Relaxed structures from a DFT study of interstitial H in amorphous In-Ga-Zn oxide (In:Ga:Zn = 2:1:1)

They can include metastable forms and reference structures, such as a clean host or a free molecule. Learned potentials proposed many of the starting structures, and made any amorphous part.

A periodic cell (Ga18HIn36O99Zn18, charge +1), relaxed in r2SCAN:
172
Lattice="13.0015 0 0 0 13.0015 0 0 0 13.0015" pbc="T T T"
O 0.475 0.407 0.047
Zn 7.221 2.875 0.138
In 2.821 3.723 0.088
O 12.062 6.339 0.128
O 0.781 4.163 0.181
O 7.756 6.306 0.394
Ga 2.121 12.566 0.446
In 9.521 12.682 0.423
O 6.614 0.993 0.548
O 11.217 11.427 0.515
In 1.113 6.41 0.552
O 9.542 8.725 0.589
Ga 7.75 8.155 0.674
O 5.639 3.986 0.833
In 3.821 8.625 0.827
O 3.177 5.62 0.859
O 4.419 10.629 0.851
Ga 9.123 5.225 0.954
Zn 4.727 1.386 1.081
O 5.434 7.396 1.058
O 1.845 8.291 1.168
O 11.412 3.55 1.315
O 1.111 11.25 1.427
Ga 9.991 2.447 1.493
O 8.446 3.586 1.644
O 12.087 8.691 1.662
O 3.284 0.032 1.832
In 12.462 12.655 1.817
Ga 0.747 9.504 1.942
O 8.859 11.475 2.019
O 10.541 0.758 2.093
In 10.392 9.942 2.075
O 2.465 3.288 2.246
In 0.241 3.502 2.326
O 9.949 5.974 2.389
O 7.294 8.813 2.375
Zn 6.881 0.682 2.548
O 1.042 5.68 2.649
O 0.425 1.309 2.765
O 5.457 2.038 2.819
Ga 2.899 5.057 2.752
Zn 11.29 7.286 2.809
Zn 7.255 10.666 2.757
In 4.158 11.328 2.798
Zn 2.446 1.452 2.934
In 6.146 4.034 2.907
In 5.688 7.569 3.167
O 4.099 9.026 3.188
O 6.059 12.029 3.291
O 4.607 5.607 3.443
O 11.532 11.338 3.379
O 7.335 5.57 3.714
O 8.26 1.042 3.831
O 10.079 8.666 3.802
O 0.877 9.44 3.788
In 9.682 12.437 3.826
Ga 9.173 5.297 3.902
O 9.937 3.664 4.261
O 12.875 3.346 4.516
O 3.188 1.162 4.639
O 11.856 6.522 4.56
Zn 5.036 1.625 4.705
O 2.43 4.705 4.67
In 0.89 6.241 4.712
Zn 8.39 9.087 4.696
Ga 12.781 10.636 4.707
O 8.275 11.058 4.685
O 3.366 11.347 4.686
In 12.66 1.161 4.768
O 0.635 12.266 4.847
Ga 9.299 2.08 4.939
In 2.736 9.366 4.929
O 6.665 8.024 5.042
O 10.671 0.821 5.112
O 5.832 3.49 5.083
Zn 11.526 4.548 5.328
In 4.317 4.858 5.55
Zn 6.746 11.959 5.461
Ga 2.378 12.731 5.497
O 9.366 6.171 5.563
Zn 7.343 6.286 5.626
O 2.261 7.425 5.592
In 10.751 7.933 5.81
O 5.864 0.511 6.039
O 11.855 9.759 6.039
O 1.13 1.375 6.239
In 1.417 3.441 6.191
O 8.655 2.347 6.638
Zn 6.956 3.342 6.649
O 0.273 5.227 6.552
O 8.914 8.709 6.628
O 1.55 10.235 6.567
O 4.036 9.143 6.715
H 9.958 3.297 6.918
O 3.429 3.47 6.886
O 4.927 6.299 6.924
In 6.06 8.8 6.891
O 10.707 3.956 7.058
O 7.396 5.209 7.245
O 6.822 10.724 7.159
In 3.147 7.271 7.428
O 3 12.653 7.37
In 4.918 0.794 7.839
In 9.061 10.345 7.834
In 9.373 5.585 7.858
O 10.985 6.93 7.871
In 12.922 10.353 7.861
In 3.039 10.58 8.026
O 9.472 12.327 8.103
O 12.635 12.5 8.074
O 6.419 2.358 8.231
In 1.278 0.841 8.265
In 8.253 1.066 8.338
O 0.495 2.894 8.327
In 0.197 5.997 8.471
O 2.386 5.397 8.61
Ga 3.49 3.723 8.701
In 6.116 6.008 8.842
O 6.143 8.062 8.823
O 11.011 9.98 8.758
O 3.375 1.808 8.935
In 11.481 3.257 8.975
Ga 6.361 11.013 9.048
O 6.477 12.84 8.995
Ga 11.065 12.76 8.965
O 10.395 1.493 9.097
O 0.091 7.982 9.071
Ga 11.238 8.219 9.275
O 4.646 10.46 9.314
O 5.1 4.297 9.395
O 3.057 7.929 9.355
O 1.432 10.515 9.394
O 9.635 4.189 9.482
O 7.898 10.065 9.616
O 8.065 6.302 9.731
Ga 6.332 2.951 10.06
O 12.575 4.791 10.083
Zn 1.041 3.422 10.18
Zn 4.773 8.586 10.199
O 7.957 1.79 10.346
O 1.225 1.315 10.411
Zn 8.136 8.155 10.353
In 3.076 6.04 10.56
In 1.476 8.843 10.646
O 10.16 7.884 10.692
Ga 8.679 4.95 10.849
O 11.618 12.634 10.797
O 2.781 3.892 10.863
In 3.317 1.219 10.974
O 5.333 1.725 11.022
Zn 9.79 1.928 11.018
O 5.043 6.561 10.992
O 11.749 2.504 11.277
In 6.827 0.311 11.447
O 7.101 4.108 11.43
O 5.936 11.431 11.399
Ga 12.76 0.953 11.467
O 1.568 6.938 11.565
Zn 7.706 10.477 11.65
O 3.586 9.239 11.713
O 12.675 9.351 11.686
O 8.564 12.133 11.731
Zn 11.995 11.055 11.763
O 3.015 12.264 11.842
O 7.189 8.717 12.007
Ga 4.301 10.94 12.001
In 11.888 4.409 12.306
O 9.811 4.842 12.282
In 11.219 8.086 12.518
In 5.782 5.761 12.769
O 9.316 1.73 12.884
O 3.222 1.762 12.948

A periodic cell (Ga18HIn36O99Zn18, charge +1), relaxed in HSE06:
172
Lattice="13.0015 0 0 0 13.0015 0 0 0 13.0015" pbc="T T T"
O 0.478 0.403 0.043
In 2.783 3.724 0.097
O 12.086 6.346 0.099
Zn 7.189 2.914 0.153
O 0.766 4.175 0.193
O 7.743 6.312 0.437
Ga 2.117 12.552 0.447
In 9.549 12.648 0.409
O 6.612 1.031 0.549
O 11.239 11.416 0.513
In 1.118 6.41 0.561
O 9.588 8.7 0.613
Ga 7.803 8.159 0.693
In 3.795 8.642 0.788
O 5.663 4.042 0.864
O 3.159 5.598 0.878
O 4.342 10.641 0.851
Ga 9.118 5.218 0.956
Zn 4.72 1.393 1.096
O 5.368 7.407 1.084
O 1.848 8.284 1.187
O 11.427 3.536 1.307
Ga 10.015 2.421 1.448
O 1.096 11.249 1.415
O 8.487 3.558 1.6
O 12.101 8.685 1.677
O 3.271 0.038 1.829
In 12.463 12.658 1.811
Ga 0.753 9.504 1.946
O 8.892 11.457 2.005
O 10.547 0.742 2.084
In 10.422 9.938 2.082
O 2.44 3.291 2.258
In 0.235 3.509 2.333
O 9.957 5.948 2.392
O 7.273 8.821 2.361
Zn 6.875 0.709 2.56
O 1.036 5.687 2.663
Zn 7.276 10.683 2.744
O 0.401 1.308 2.765
O 5.449 2.059 2.829
Ga 2.888 5.06 2.757
Zn 11.276 7.283 2.824
In 4.149 11.334 2.801
Zn 2.418 1.445 2.936
In 6.106 4.055 2.933
In 5.652 7.619 3.166
O 4.089 9.057 3.218
O 6.047 12.034 3.249
O 11.536 11.345 3.373
O 4.598 5.625 3.458
O 7.356 5.516 3.728
O 8.273 1.038 3.83
O 10.083 8.673 3.802
O 0.891 9.474 3.786
In 9.688 12.442 3.801
Ga 9.185 5.275 3.907
O 9.944 3.654 4.293
O 12.881 3.349 4.51
O 3.151 1.167 4.647
O 11.867 6.53 4.579
O 8.264 11.077 4.648
Zn 4.999 1.635 4.714
O 2.429 4.728 4.678
In 0.891 6.242 4.724
Zn 8.401 9.11 4.713
Ga 12.785 10.652 4.701
O 3.359 11.357 4.68
In 12.658 1.169 4.765
Ga 9.306 2.065 4.947
In 2.722 9.382 4.94
O 0.626 12.284 4.856
O 6.659 8.022 5.04
O 10.678 0.809 5.094
O 5.81 3.494 5.101
Zn 11.532 4.543 5.341
Zn 6.735 11.963 5.45
Ga 2.37 12.723 5.504
In 4.308 4.857 5.553
O 9.374 6.173 5.557
Zn 7.36 6.285 5.605
O 2.197 7.461 5.638
In 10.761 7.938 5.81
O 5.824 0.499 6.033
O 11.882 9.753 6.028
O 1.097 1.396 6.25
In 1.418 3.439 6.177
O 8.651 2.319 6.642
O 0.282 5.21 6.558
O 8.952 8.741 6.616
O 1.556 10.292 6.56
Zn 6.964 3.341 6.655
O 4.015 9.145 6.716
H 9.968 3.287 6.927
O 3.411 3.477 6.877
O 4.904 6.288 6.917
In 6.027 8.794 6.872
O 10.703 3.947 7.071
O 6.825 10.693 7.126
O 7.404 5.219 7.244
In 3.149 7.272 7.428
O 2.987 12.672 7.381
In 4.919 0.798 7.843
In 12.924 10.378 7.839
In 9.377 5.578 7.852
O 10.965 6.928 7.858
In 9.082 10.332 7.861
In 3.032 10.599 8.022
O 9.477 12.313 8.132
O 12.646 12.506 8.093
O 6.419 2.351 8.231
In 1.274 0.863 8.262
In 8.248 1.05 8.34
O 0.484 2.895 8.345
In 0.223 5.957 8.473
O 2.395 5.38 8.625
Ga 3.504 3.726 8.684
O 11.036 9.952 8.738
In 6.126 6.003 8.835
O 6.104 8.041 8.785
O 3.387 1.822 8.938
O 6.478 12.824 8.944
In 11.481 3.26 8.987
Ga 6.363 11.006 8.99
Ga 11.074 12.77 8.97
O 10.402 1.496 9.091
O 0.094 7.915 9.085
Ga 11.255 8.193 9.259
O 4.654 10.463 9.279
O 5.11 4.298 9.383
O 3.052 7.898 9.353
O 1.427 10.462 9.368
O 9.643 4.2 9.477
O 7.877 10.046 9.598
O 8.059 6.298 9.74
Ga 6.334 2.936 10.056
O 12.574 4.791 10.081
Zn 1.042 3.421 10.188
Zn 4.755 8.589 10.172
O 7.955 1.758 10.334
O 1.239 1.305 10.407
Zn 8.181 8.139 10.394
In 3.089 6.024 10.566
In 1.464 8.806 10.623
O 10.189 7.898 10.691
Ga 8.678 4.938 10.845
O 11.633 12.638 10.796
O 2.775 3.897 10.888
In 3.319 1.241 10.978
O 5.338 1.698 10.997
Zn 9.798 1.895 11
O 5.04 6.545 11.017
O 11.774 2.515 11.268
O 7.115 4.08 11.418
O 5.91 11.461 11.415
In 6.833 0.319 11.479
Ga 12.773 0.959 11.464
O 1.622 6.947 11.594
Zn 7.649 10.481 11.622
O 3.593 9.257 11.694
O 12.691 9.345 11.682
Zn 12.028 11.058 11.766
O 8.537 12.12 11.755
O 3.006 12.288 11.84
O 7.23 8.707 12.033
Ga 4.279 10.96 11.998
In 11.883 4.412 12.312
O 9.813 4.872 12.278
In 11.244 8.086 12.512
In 5.77 5.805 12.805
O 9.385 1.669 12.857
O 3.248 1.794 12.941

A periodic cell (Ga18HIn36O99Zn18, charge -1), relaxed in r2SCAN:
172
Lattice="13.0015 0 0 0 13.0015 0 0 0 13.0015" pbc="T T T"
O 3.415 1.776 0.056
Zn 7.159 2.949 0.125
O 12.082 6.332 0.064
In 2.885 3.704 0.252
O 0.787 4.147 0.298
Ga 2.255 12.233 0.371
O 6.741 1.088 0.507
O 7.812 6.267 0.47
In 1.117 6.364 0.558
O 3.793 10.791 0.568
O 11.211 11.393 0.601
In 9.482 12.601 0.608
Ga 7.853 8.108 0.737
In 3.731 8.69 0.654
O 9.586 8.776 0.673
O 5.634 4.093 0.804
Ga 9.221 5.161 0.934
O 3.132 5.643 0.989
O 5.334 7.456 0.983
O 1.8 8.26 1.144
Zn 4.832 1.144 1.159
O 11.4 3.578 1.363
Ga 10.059 2.375 1.5
O 1.06 11.176 1.47
O 8.512 3.533 1.589
O 12.08 8.64 1.771
In 12.528 12.669 1.824
O 3.177 12.999 1.822
Ga 0.75 9.447 2.001
O 10.599 0.716 2.209
In 10.441 9.962 2.2
O 8.89 11.438 2.308
O 2.439 3.319 2.358
In 0.224 3.573 2.399
O 10.024 5.955 2.383
O 7.281 8.738 2.39
O 5.997 12.168 2.406
Zn 7.061 0.781 2.568
O 0.957 5.718 2.705
Zn 7.108 10.673 2.694
In 4.148 11.339 2.684
O 0.403 1.376 2.805
O 5.55 2.045 2.817
Ga 2.863 5.101 2.823
Zn 2.434 1.445 2.865
In 6.16 4.041 2.855
Zn 11.309 7.266 2.926
O 4.08 9.165 2.974
In 5.55 7.615 3.096
O 4.64 5.598 3.419
O 11.661 11.332 3.433
O 7.416 5.478 3.645
O 9.955 8.648 3.85
O 0.928 9.376 3.845
O 8.384 1.091 3.896
Ga 9.216 5.286 3.882
In 9.822 12.456 4.054
O 10.024 3.711 4.348
O 3.3 1.117 4.509
Zn 8.124 8.959 4.515
O 6.763 10.347 4.611
Zn 5.081 1.701 4.727
O 12.947 3.45 4.697
O 2.429 4.771 4.701
In 0.965 6.469 4.7
O 11.894 6.587 4.723
O 3.543 11.385 4.694
In 12.802 1.205 4.846
Ga 12.89 10.63 4.772
In 2.869 9.436 4.89
O 0.757 12.264 4.893
O 6.435 7.7 5.035
Ga 9.395 2.13 5.059
O 5.915 3.527 5.069
O 10.829 0.962 5.22
O 2.718 7.404 5.158
Zn 11.507 4.597 5.356
H 9.198 11.449 5.376
In 4.367 4.897 5.487
Ga 2.508 12.785 5.486
Zn 7.289 6.096 5.556
O 9.335 6.183 5.555
Zn 6.374 11.799 5.653
In 10.583 8.047 5.84
O 11.849 9.763 6.048
O 5.833 0.504 6.071
O 1.35 1.406 6.215
In 1.491 3.569 6.282
O 8.675 8.837 6.529
O 1.527 10.069 6.53
O 8.685 2.384 6.707
O 3.582 3.334 6.701
Zn 6.968 3.289 6.671
O 1.041 5.901 6.789
In 6.118 8.854 6.756
O 4.045 9.118 6.765
O 4.717 6.115 7.105
O 7.371 5.179 7.245
In 2.91 7.151 7.25
O 11.313 4.635 7.287
O 6.712 10.758 7.385
O 3.05 12.582 7.373
In 9.382 5.524 7.773
In 8.937 10.408 7.837
In 4.985 0.693 7.946
O 10.706 7.208 7.91
In 12.909 10.309 7.863
In 3.017 10.519 7.999
O 12.693 12.477 8.047
In 1.33 0.852 8.242
O 0.477 2.898 8.162
O 9.468 12.344 8.177
O 6.462 2.295 8.258
In 12.669 6.06 8.326
In 8.335 1.1 8.377
Ga 3.775 3.613 8.483
O 6.109 8.092 8.737
O 2.46 4.87 8.797
In 6.104 6.026 8.821
O 10.944 10.13 8.761
O 3.449 1.788 8.911
In 11.496 3.238 8.93
Ga 11.12 12.687 8.978
O 10.486 1.456 9.105
O 12.908 7.999 9.109
O 6.519 12.8 9.122
O 2.929 7.696 9.224
Ga 6.32 10.969 9.272
O 9.602 4.14 9.388
O 5.213 4.242 9.428
Ga 11.1 8.399 9.366
O 1.426 10.387 9.363
O 4.517 10.523 9.477
O 8.062 6.293 9.739
O 7.909 10.023 9.707
Zn 1.227 3.626 9.918
O 12.574 4.787 10.041
Zn 4.638 8.443 10.016
Ga 6.416 2.912 10.096
O 1.242 1.407 10.324
O 8.043 1.758 10.402
Zn 8.106 8.122 10.388
In 3.1 5.84 10.532
In 1.413 8.678 10.588
Ga 8.726 4.918 10.802
O 10.114 7.976 10.805
O 11.702 12.615 10.793
O 5.042 6.537 10.927
In 3.3 1.444 11.042
O 5.383 1.69 11
Zn 9.896 1.809 11.062
O 2.796 3.767 11.151
O 11.79 2.48 11.301
Ga 12.859 0.959 11.448
O 7.157 4.11 11.442
O 5.944 11.35 11.423
In 6.852 0.272 11.484
O 3.518 9.147 11.54
O 1.649 6.834 11.572
Ga 4.151 10.926 11.562
O 2.975 12.355 11.616
O 12.705 9.362 11.732
Zn 7.715 10.399 11.764
Zn 12.09 11.108 11.883
O 8.537 12.053 11.904
O 7.22 8.634 12.089
O 9.87 4.822 12.231
In 11.969 4.376 12.267
In 11.247 8.12 12.593
In 5.846 5.847 12.724
O 9.523 1.574 12.918
O 0.554 0.221 12.975

A periodic cell (Ga18HIn36O99Zn18, charge -1), relaxed in HSE06:
172
Lattice="13.0015 0 0 0 13.0015 0 0 0 13.0015" pbc="T T T"
O 3.435 1.784 0.038
O 12.108 6.338 0.043
Zn 7.164 2.972 0.138
In 2.828 3.677 0.243
O 0.77 4.154 0.294
Ga 2.256 12.24 0.372
O 6.734 1.111 0.498
O 7.796 6.275 0.487
In 1.129 6.362 0.563
O 3.796 10.796 0.574
O 11.226 11.389 0.589
In 9.513 12.589 0.59
In 3.711 8.715 0.65
O 9.624 8.75 0.686
O 5.683 4.13 0.839
Ga 7.888 8.112 0.752
Ga 9.205 5.165 0.937
O 3.133 5.598 0.974
O 5.279 7.474 1.018
Zn 4.832 1.15 1.167
O 1.809 8.249 1.17
O 11.419 3.567 1.359
O 1.049 11.175 1.43
Ga 10.078 2.367 1.47
O 8.548 3.522 1.571
O 12.091 8.642 1.777
In 12.534 12.673 1.811
O 3.175 13 1.822
Ga 0.753 9.455 1.995
O 10.614 0.711 2.181
In 10.461 9.963 2.196
O 8.916 11.435 2.278
O 2.425 3.31 2.351
In 0.227 3.574 2.398
O 10.021 5.941 2.389
O 7.274 8.747 2.375
O 5.987 12.17 2.374
Zn 7.051 0.787 2.563
O 0.974 5.707 2.702
Zn 7.13 10.693 2.677
In 4.151 11.346 2.692
O 0.39 1.381 2.802
O 5.551 2.057 2.828
Ga 2.872 5.089 2.811
Zn 2.418 1.435 2.876
In 6.134 4.055 2.886
Zn 11.287 7.275 2.933
O 4.073 9.184 3.009
In 5.55 7.665 3.11
O 4.636 5.623 3.431
O 11.671 11.343 3.411
O 7.424 5.444 3.673
O 9.968 8.663 3.85
O 0.946 9.434 3.829
O 8.402 1.085 3.866
Ga 9.221 5.274 3.889
In 9.838 12.463 4.021
O 10.015 3.706 4.38
O 3.271 1.124 4.528
Zn 8.152 9.019 4.569
O 6.795 10.388 4.58
Zn 5.06 1.696 4.732
O 12.955 3.466 4.69
O 2.442 4.768 4.689
In 0.963 6.41 4.705
O 11.908 6.59 4.725
O 3.525 11.388 4.685
In 12.802 1.224 4.836
Ga 12.898 10.657 4.761
In 2.842 9.448 4.902
O 0.746 12.298 4.884
Ga 9.392 2.111 5.052
O 5.887 3.529 5.086
O 6.436 7.729 5.052
O 10.838 0.964 5.19
O 2.629 7.433 5.223
H 9.218 11.455 5.33
Zn 11.502 4.591 5.366
In 4.358 4.896 5.492
Ga 2.496 12.776 5.491
Zn 7.318 6.129 5.556
O 9.354 6.189 5.552
Zn 6.389 11.79 5.683
In 10.611 8.054 5.835
O 11.875 9.764 6.031
O 5.799 0.489 6.074
O 1.319 1.428 6.225
In 1.484 3.568 6.286
O 8.745 8.856 6.531
O 1.52 10.166 6.512
O 8.654 2.324 6.689
Zn 6.974 3.296 6.677
O 3.556 3.365 6.718
O 1.031 5.826 6.793
In 6.046 8.822 6.78
O 4 9.122 6.775
O 4.72 6.127 7.087
O 7.392 5.191 7.245
O 11.305 4.615 7.297
In 2.897 7.112 7.275
O 6.714 10.7 7.372
O 3.032 12.6 7.382
In 9.394 5.526 7.774
In 12.901 10.349 7.836
In 4.977 0.71 7.943
O 10.723 7.188 7.903
In 8.944 10.386 7.871
In 2.999 10.538 7.997
O 12.691 12.492 8.06
In 1.322 0.87 8.238
O 0.474 2.904 8.181
O 9.468 12.324 8.198
O 6.46 2.292 8.258
In 12.665 6.024 8.322
In 8.315 1.07 8.368
Ga 3.773 3.624 8.498
O 6.074 8.06 8.732
O 10.964 10.096 8.743
O 2.48 4.895 8.822
In 6.118 6.013 8.822
O 3.453 1.801 8.911
In 11.495 3.238 8.945
Ga 11.119 12.707 8.978
O 10.482 1.463 9.089
O 12.919 7.932 9.124
O 6.509 12.783 9.06
O 2.922 7.678 9.23
Ga 6.305 10.964 9.249
O 1.408 10.345 9.334
O 5.23 4.242 9.417
O 9.613 4.157 9.39
Ga 11.129 8.374 9.354
O 4.508 10.515 9.46
O 7.884 10.006 9.704
O 8.055 6.291 9.755
Zn 1.228 3.635 9.917
O 12.57 4.781 10.043
Zn 4.618 8.433 10.02
Ga 6.419 2.893 10.09
O 1.252 1.384 10.32
O 8.039 1.712 10.382
Zn 8.143 8.109 10.433
In 3.108 5.836 10.562
In 1.402 8.654 10.57
Ga 8.723 4.91 10.803
O 10.141 7.986 10.8
O 11.706 12.62 10.788
In 3.303 1.438 11.035
O 5.381 1.655 10.964
Zn 9.893 1.789 11.045
O 5.035 6.517 10.968
O 2.787 3.761 11.151
O 11.794 2.485 11.296
Ga 12.862 0.964 11.443
O 7.178 4.067 11.423
O 5.927 11.372 11.394
In 6.853 0.278 11.505
O 3.517 9.161 11.542
O 1.682 6.849 11.596
Ga 4.145 10.931 11.559
O 2.974 12.357 11.621
O 12.709 9.353 11.716
Zn 7.673 10.406 11.748
Zn 12.105 11.105 11.875
O 8.509 12.048 11.931
O 7.242 8.633 12.114
O 9.868 4.853 12.236
In 11.957 4.38 12.272
In 11.267 8.115 12.586
In 5.813 5.884 12.783
O 9.548 1.549 12.902
O 0.557 0.24 12.974

A periodic cell (Ga18HIn36O99Zn18, charge +1), relaxed in r2SCAN:
172
Lattice="13.0015 0 0 0 13.0015 0 0 0 13.0015" pbc="T T T"
O 0.486 0.404 0.052
Zn 7.236 2.883 0.148
In 2.825 3.724 0.071
O 12.07 6.342 0.121
O 0.796 4.175 0.16
O 7.761 6.305 0.392
In 9.535 12.697 0.425
O 11.226 11.437 0.524
Ga 2.128 12.555 0.454
O 6.631 1.001 0.567
In 1.119 6.408 0.552
O 9.537 8.743 0.581
Ga 7.75 8.154 0.673
O 5.647 3.983 0.844
In 3.826 8.624 0.845
O 3.188 5.616 0.853
O 4.419 10.629 0.861
Ga 9.133 5.235 0.959
Zn 4.737 1.407 1.091
O 5.44 7.392 1.063
O 1.849 8.285 1.179
O 11.438 3.559 1.309
O 1.118 11.249 1.442
Ga 10.015 2.461 1.479
O 8.463 3.59 1.644
O 12.088 8.696 1.664
O 3.296 0.039 1.83
In 12.469 12.661 1.826
Ga 0.751 9.501 1.948
O 8.863 11.49 2.026
O 10.541 0.772 2.109
In 10.393 9.948 2.075
O 2.468 3.283 2.235
In 0.248 3.508 2.341
O 9.958 6 2.381
O 7.298 8.815 2.375
Zn 6.893 0.682 2.561
O 1.051 5.669 2.649
O 0.434 1.311 2.775
O 5.475 2.044 2.831
Ga 2.911 5.046 2.751
Zn 11.308 7.298 2.83
Zn 7.263 10.667 2.762
In 4.164 11.333 2.805
Zn 2.456 1.454 2.938
In 6.159 4.04 2.915
In 5.698 7.565 3.172
O 4.108 9.022 3.188
O 6.066 12.031 3.304
O 4.614 5.601 3.448
O 11.537 11.342 3.385
O 7.348 5.573 3.715
O 10.088 8.678 3.805
O 0.879 9.434 3.795
In 9.689 12.429 3.839
O 8.25 1.034 3.88
Ga 9.194 5.324 3.899
O 9.96 3.683 4.219
O 12.878 3.344 4.542
O 3.218 1.143 4.63
O 11.867 6.527 4.574
Zn 5.057 1.624 4.716
O 2.439 4.681 4.669
In 0.896 6.225 4.718
Zn 8.398 9.082 4.699
Ga 12.785 10.631 4.713
O 8.282 11.055 4.691
O 3.372 11.336 4.692
In 12.683 1.159 4.782
Ga 9.354 2.102 4.871
In 2.743 9.354 4.932
O 0.645 12.257 4.856
O 6.672 8.023 5.044
O 10.686 0.829 5.11
O 5.845 3.492 5.101
Zn 11.525 4.521 5.417
Zn 6.752 11.954 5.47
Ga 2.393 12.728 5.5
In 4.316 4.86 5.561
O 9.368 6.19 5.553
Zn 7.357 6.288 5.634
O 2.3 7.398 5.571
In 10.755 7.931 5.822
O 11.852 9.764 6.047
O 5.905 0.527 6.056
O 1.17 1.358 6.237
In 1.432 3.435 6.212
O 8.733 2.399 6.633
O 0.3 5.232 6.563
O 8.913 8.714 6.63
O 1.556 10.2 6.579
Zn 6.931 3.368 6.682
O 4.048 9.136 6.719
H 9.541 3.044 6.905
O 3.439 3.479 6.916
O 4.946 6.301 6.93
In 6.07 8.791 6.897
O 10.647 3.96 7.067
O 6.82 10.721 7.169
O 7.415 5.205 7.253
In 3.153 7.264 7.429
O 3.02 12.633 7.371
In 4.934 0.778 7.847
In 9.064 10.342 7.838
In 9.41 5.534 7.861
O 10.983 6.943 7.881
In 12.927 10.347 7.868
In 3.046 10.562 8.034
O 9.482 12.328 8.093
O 12.641 12.499 8.064
O 6.493 2.327 8.235
In 1.297 0.822 8.268
O 0.512 2.872 8.312
In 8.261 1.028 8.406
In 0.19 6.013 8.473
O 2.394 5.422 8.602
Ga 3.487 3.719 8.741
O 6.155 8.06 8.835
O 11.011 9.993 8.768
O 3.399 1.787 8.937
In 11.472 3.263 8.876
In 6.129 6.003 8.851
O 6.481 12.825 9.013
Ga 11.078 12.758 8.969
O 10.395 1.487 9.093
O 0.09 8.002 9.075
Ga 6.364 10.998 9.063
Ga 11.233 8.228 9.282
O 4.648 10.457 9.332
O 5.139 4.264 9.368
O 3.059 7.95 9.353
O 1.436 10.531 9.403
O 9.618 4.129 9.532
O 7.909 10.066 9.624
O 8.082 6.295 9.734
Ga 6.354 2.941 10.076
O 12.561 4.781 10.054
Zn 1.007 3.4 10.181
Zn 4.779 8.579 10.209
O 1.239 1.302 10.412
O 7.963 1.779 10.388
Zn 8.141 8.15 10.352
In 3.063 6.054 10.553
O 10.163 7.894 10.702
In 1.479 8.855 10.651
O 2.78 3.886 10.81
O 11.633 12.63 10.796
Ga 8.68 4.956 10.867
In 3.328 1.199 10.974
O 5.344 1.712 11.023
Zn 9.813 2.016 11.005
O 5.04 6.539 10.984
O 11.784 2.508 11.273
O 7.101 4.109 11.447
O 5.943 11.423 11.415
In 6.832 0.302 11.483
Ga 12.771 0.949 11.471
O 1.56 6.945 11.563
O 3.592 9.228 11.726
O 12.684 9.356 11.703
Zn 7.714 10.465 11.663
O 8.568 12.12 11.749
Zn 12.003 11.058 11.771
O 3.02 12.254 11.85
O 7.181 8.706 12.004
Ga 4.306 10.93 12.008
In 11.9 4.416 12.286
O 9.822 4.844 12.292
In 11.223 8.091 12.527
In 5.781 5.756 12.773
O 9.348 1.74 12.875
O 3.245 1.773 12.939
